Relaxed structures: Cmc21 Cs2S3(110) on P-3m1 SnSe2(0001)

1 cell of Cs2S3(110) on 4 of SnSe2(0001), with [1-10] along [1-100]; the film is strained by −0.7% and −4.0% in the plane and +1.6% along its normal. The learned potential PET-MAD placed the film on the substrate, for up to three pairs of terminations. DFT then relaxed up to 6 Å on each side of the interface, with the rest of the substrate held and the rest of the film rigid, and the same atoms of each slab alone.

The interface (12 Cs, 18 S, 32 Se and 16 Sn atoms), relaxed in r2SCAN+rVV10:
78
Lattice="0 6.6416 0 -7.669 0 0 0 0 56" pbc="T T F"
Se -5.744 1.112 6.716
Se -1.91 1.112 6.716
Se -7.662 4.433 6.716
Se -3.827 4.433 6.716
Sn -7.661 0.003 8.284
Sn -3.827 0.003 8.284
Sn -5.744 3.324 8.284
Sn -1.909 3.324 8.284
Se -7.664 2.217 9.857
Se -3.83 2.217 9.857
Se -5.747 5.537 9.857
Se -1.912 5.537 9.857
Se -5.752 1.107 12.89
Se -1.917 1.107 12.89
Se -3.834 4.428 12.89
Se 0 4.428 12.89
Sn -3.834 0 14.466
Sn 0 0 14.466
Sn -5.752 3.321 14.466
Sn -1.917 3.321 14.466
Se -3.834 2.214 16.041
Se 0 2.214 16.041
Se -5.752 5.535 16.041
Se -1.917 5.535 16.041
Se -5.752 1.107 19.11
Se -1.917 1.107 19.11
Se -3.834 4.428 19.11
Se 0 4.428 19.11
Sn -3.834 0 20.686
Sn 0 0 20.686
Sn -5.752 3.321 20.686
Sn -1.917 3.321 20.686
Se -3.834 2.214 22.262
Se 0 2.214 22.262
Se -5.752 5.535 22.262
Se -1.917 5.535 22.262
Se -5.751 1.114 25.312
Se -1.924 1.097 25.299
Se -3.832 4.424 25.301
Se -0.012 4.433 25.303
Sn -0.002 0.012 26.865
Sn -5.761 3.332 26.874
Sn -1.914 3.306 26.869
Sn -3.837 6.622 26.87
Se -3.826 2.206 28.449
Se -0.013 2.21 28.472
Se -5.767 5.521 28.463
Se -1.907 5.538 28.467
Cs -3.807 4.4 31.378
S -5.074 1.047 31.469
Cs -1.672 1.019 32.785
S -5.984 6.476 32.855
S -1.028 4.334 33.667
S -4.649 6.067 34.387
Cs -5.673 2.755 34.519
S -2.179 3.577 35.219
S -1.013 2.193 36.246
Cs -7.431 5.577 36.673
Cs -3.586 0.145 37.529
S -4.81 3.48 37.841
S -5.968 2.148 38.957
Cs -1.808 3.137 39.617
S -0.941 6.494 39.987
S -4.815 1.565 40.587
Cs -5.651 4.905 40.945
S -2.126 5.873 41.587
S -1 4.544 42.724
Cs -7.431 1.207 43.053
Cs -3.586 2.415 43.909
S -4.81 5.751 44.221
S -5.989 4.408 45.311
Cs -1.802 5.293 46.063
S -0.867 1.981 46.282
S -4.852 3.763 46.937
Cs -5.51 0.443 47.403
S -2.041 1.455 47.922
S -0.919 0.291 49.215
Cs -7.575 3.6 49.284

The strained slab of Cmc21 Cs2S3(110) alone (12 Cs and 18 S atoms), relaxed in r2SCAN+rVV10:
30
Lattice="0 6.6416 0 -7.669 0 0 0 0 32" pbc="T T F"
Cs -3.738 4.428 7.049
S -4.796 1.098 7.082
S -5.897 6.551 8.382
Cs -1.69 0.95 8.851
S -0.996 4.283 9.335
S -4.699 6.049 10.013
Cs -5.646 2.727 10.224
S -2.157 3.614 10.937
S -0.989 2.255 12.014
Cs -7.424 5.578 12.383
Cs -3.579 0.145 13.239
S -4.803 3.481 13.551
S -5.961 2.148 14.667
Cs -1.801 3.137 15.327
S -0.934 6.494 15.697
S -4.808 1.566 16.297
Cs -5.644 4.905 16.655
S -2.118 5.874 17.297
S -0.993 4.544 18.433
Cs -7.424 1.207 18.763
Cs -3.579 2.416 19.619
S -4.803 5.751 19.931
S -5.982 4.409 21.021
Cs -1.795 5.293 21.773
S -0.859 1.981 21.992
S -4.845 3.764 22.647
Cs -5.502 0.443 23.113
S -2.034 1.455 23.631
S -0.912 0.292 24.925
Cs -7.567 3.6 24.994
